Relaxed structures from a DFT study of SiFN(CH3)2 adsorbed on Ni-terminated δ-Ni2Si(100) (axes b < a < c)

They can include metastable forms and reference structures, such as a clean host or a free molecule. Learned potentials proposed many of the starting structures, and made any amorphous part.

A slab (C2FH6NNi48Si25), relaxed in rev-vdW-DF2 with the first 32 atoms held:
83
Lattice="10.2355 0 0 -0.551 10.2207 0 0 0 25" pbc="T T F"
Ni 0.311 1.679 6
Ni 7.85 4.234 6
Ni 5.154 6.789 6
Ni 2.457 9.344 6
Ni 4.737 0.949 6.646
Ni 2.041 3.504 6.646
Ni 9.58 6.059 6.646
Ni 6.883 8.614 6.646
Si 9.008 0.055 6.872
Si 6.311 2.61 6.872
Si 3.615 5.165 6.872
Si 0.918 7.72 6.872
Si 2.542 1.332 7.232
Si -0.155 3.887 7.232
Si 7.384 6.443 7.232
Si 4.687 8.998 7.232
Ni 8.507 2.226 7.459
Ni 5.81 4.782 7.459
Ni 3.114 7.337 7.459
Ni 0.417 9.892 7.459
Ni 6.777 0.401 8.104
Ni 4.081 2.956 8.104
Ni 1.384 5.511 8.104
Ni 8.923 8.067 8.104
Ni 0.762 2.154 8.508
Ni 8.3 4.709 8.508
Ni 5.604 7.264 8.508
Ni 2.907 9.819 8.508
Ni 9.268 0.329 9.154
Ni 6.571 2.884 9.154
Ni 3.874 5.439 9.154
Ni 1.178 7.994 9.154
Si 5.001 1.218 9.342
Si 2.298 3.775 9.329
Si 9.834 6.336 9.343
Si 7.144 8.889 9.349
Si 8.732 2.463 9.786
Si 6.038 5.019 9.777
Si 3.338 7.58 9.787
Si 0.641 10.127 9.791
Ni 2.776 1.577 9.918
Ni 0.084 4.133 9.925
Ni 7.619 6.69 9.934
Ni 4.923 9.246 9.933
Ni 7.2 0.845 10.54
Ni 1.784 5.958 10.534
Ni 9.341 8.512 10.541
Ni 4.496 3.371 10.565
Ni 7.892 4.278 11.033
Ni 5.188 6.837 11.039
Ni 2.499 9.381 11.04
Ni 0.331 1.7 11.053
Ni 4.718 0.937 11.58
Ni 2.001 3.448 11.569
Ni 9.579 6.052 11.581
Ni 6.864 8.594 11.578
Si 3.579 5.141 12.004
Si 2.541 1.281 12.224
Ni 8.469 2.198 12.234
Si 10.006 3.89 12.221
Ni 5.801 4.751 12.195
Ni 3.074 7.32 12.242
Ni 0.396 9.85 12.233
Si 6.241 2.528 12.273
Si 7.374 6.429 12.26
Si 0.845 7.636 12.336
Si 4.669 8.98 12.264
Si 8.395 10.208 12.284
Ni 6.743 0.354 12.902
Ni 1.386 5.414 12.933
Ni 8.878 8.035 12.913
Ni 4.026 2.958 12.976
Si 2.099 3.754 14.152
H 4.305 5.476 14.839
F 1.162 2.676 14.933
N 3.696 3.441 14.929
H 3.255 1.426 15.442
H 5.569 4.331 15.376
C 4.497 4.576 15.436
C 3.844 2.27 15.818
H 4.905 1.978 15.851
H 4.23 4.779 16.488
H 3.507 2.519 16.839

A slab (C2FH6NNi48Si25), relaxed in rev-vdW-DF2 with the first 32 atoms held:
83
Lattice="10.2355 0 0 -0.551 10.2207 0 0 0 25" pbc="T T F"
Ni 0.311 1.679 6
Ni 7.85 4.234 6
Ni 5.154 6.789 6
Ni 2.457 9.344 6
Ni 4.737 0.949 6.646
Ni 2.041 3.504 6.646
Ni 9.58 6.059 6.646
Ni 6.883 8.614 6.646
Si 9.008 0.055 6.872
Si 6.311 2.61 6.872
Si 3.615 5.165 6.872
Si 0.918 7.72 6.872
Si 2.542 1.332 7.232
Si -0.155 3.887 7.232
Si 7.384 6.443 7.232
Si 4.687 8.998 7.232
Ni 8.507 2.226 7.459
Ni 5.81 4.782 7.459
Ni 3.114 7.337 7.459
Ni 0.417 9.892 7.459
Ni 6.777 0.401 8.104
Ni 4.081 2.956 8.104
Ni 1.384 5.511 8.104
Ni 8.923 8.067 8.104
Ni 0.762 2.154 8.508
Ni 8.3 4.709 8.508
Ni 5.604 7.264 8.508
Ni 2.907 9.819 8.508
Ni 9.268 0.329 9.154
Ni 6.571 2.884 9.154
Ni 3.874 5.439 9.154
Ni 1.178 7.994 9.154
Si 9.836 6.32 9.277
Si 7.135 8.899 9.348
Si 4.997 1.224 9.351
Si 2.305 3.773 9.359
Si 8.734 2.459 9.793
Si 6.033 5.018 9.792
Si 3.349 7.576 9.784
Si 0.638 10.138 9.786
Ni 2.777 1.582 9.939
Ni 0.079 4.122 9.927
Ni 7.615 6.696 9.883
Ni 4.922 9.249 9.937
Ni 7.196 0.847 10.543
Ni 4.503 3.397 10.542
Ni 1.818 5.934 10.536
Ni 9.298 8.527 10.582
Ni 0.359 1.718 11.047
Ni 5.189 6.834 11.042
Ni 2.497 9.386 11.037
Ni 7.873 4.249 11.062
Ni 9.547 6.02 11.475
Ni 4.721 0.932 11.582
Ni 2.005 3.507 11.601
Ni 6.877 8.588 11.59
Si 0.882 7.689 11.932
Ni 8.494 2.178 12.235
Ni 5.764 4.76 12.23
Si 7.362 6.418 12.167
Ni 3.102 7.312 12.246
Ni 0.395 9.877 12.248
Si 2.528 1.324 12.266
Si 6.255 2.547 12.289
Si -0.179 3.877 12.27
Si 3.524 5.091 12.307
Si 4.675 8.985 12.266
Si 8.391 10.171 12.312
Ni 6.742 0.365 12.905
Ni 4.049 2.916 12.907
Ni 1.289 5.539 12.946
Ni 8.956 7.947 12.988
Si 0.573 7.023 14.379
H 8.524 5.335 14.706
N 9.124 7.362 14.933
H 7.228 6.455 15.23
C 8.295 6.205 15.337
F 1.438 7.997 15.35
H 9.522 9.353 15.56
H 7.838 8.797 15.797
C 8.898 8.501 15.851
H 8.499 5.945 16.39
H 9.139 8.214 16.889

A slab (C2FH6NNi48Si25), relaxed in rev-vdW-DF2 with the first 32 atoms held:
83
Lattice="10.2355 0 0 -0.551 10.2207 0 0 0 25" pbc="T T F"
Ni 0.311 1.679 6
Ni 7.85 4.234 6
Ni 5.154 6.789 6
Ni 2.457 9.344 6
Ni 4.737 0.949 6.646
Ni 2.041 3.504 6.646
Ni 9.58 6.059 6.646
Ni 6.883 8.614 6.646
Si 9.008 0.055 6.872
Si 6.311 2.61 6.872
Si 3.615 5.165 6.872
Si 0.918 7.72 6.872
Si 2.542 1.332 7.232
Si -0.155 3.887 7.232
Si 7.384 6.443 7.232
Si 4.687 8.998 7.232
Ni 8.507 2.226 7.459
Ni 5.81 4.782 7.459
Ni 3.114 7.337 7.459
Ni 0.417 9.892 7.459
Ni 6.777 0.401 8.104
Ni 4.081 2.956 8.104
Ni 1.384 5.511 8.104
Ni 8.923 8.067 8.104
Ni 0.762 2.154 8.508
Ni 8.3 4.709 8.508
Ni 5.604 7.264 8.508
Ni 2.907 9.819 8.508
Ni 9.268 0.329 9.154
Ni 6.571 2.884 9.154
Ni 3.874 5.439 9.154
Ni 1.178 7.994 9.154
Si 5.009 1.216 9.348
Si 2.288 3.774 9.277
Si 9.834 6.338 9.359
Si 7.144 8.888 9.351
Si 8.727 2.465 9.793
Si 6.043 5.015 9.787
Si 3.34 7.585 9.784
Si 0.641 10.127 9.792
Ni 2.783 1.576 9.882
Ni 0.067 4.134 9.927
Ni 7.621 6.691 9.939
Ni 4.925 9.246 9.937
Ni 7.199 0.843 10.543
Ni 1.782 5.968 10.536
Ni 9.34 8.511 10.542
Ni 4.52 3.356 10.582
Ni 7.886 4.284 11.047
Ni 5.193 6.83 11.037
Ni 2.5 9.382 11.042
Ni 0.325 1.702 11.062
Ni 2.003 3.469 11.475
Ni 4.711 0.941 11.59
Ni 9.585 6.023 11.601
Ni 6.867 8.597 11.582
Si 3.585 5.127 11.933
Si 2.518 1.308 12.166
Ni 8.458 2.211 12.235
Ni 5.796 4.758 12.249
Ni 3.09 7.323 12.246
Ni 0.397 9.845 12.23
Si 6.21 2.538 12.313
Si -0.164 3.862 12.27
Si 7.377 6.428 12.265
Si 0.849 7.625 12.307
Si 4.675 8.985 12.266
Si 8.396 10.216 12.289
Ni 6.743 0.363 12.905
Ni 1.417 5.417 12.946
Ni 8.884 8.032 12.907
Ni 3.959 2.982 12.988
Si 2.936 4.78 14.38
H 1.367 2.411 14.699
N 3.36 3.114 14.932
H 2.55 1.173 15.225
C 2.246 2.227 15.332
F 3.865 5.692 15.351
H 5.327 3.611 15.566
H 4.856 1.901 15.797
C 4.507 2.944 15.853
H 1.972 2.416 16.384
H 4.205 3.168 16.89
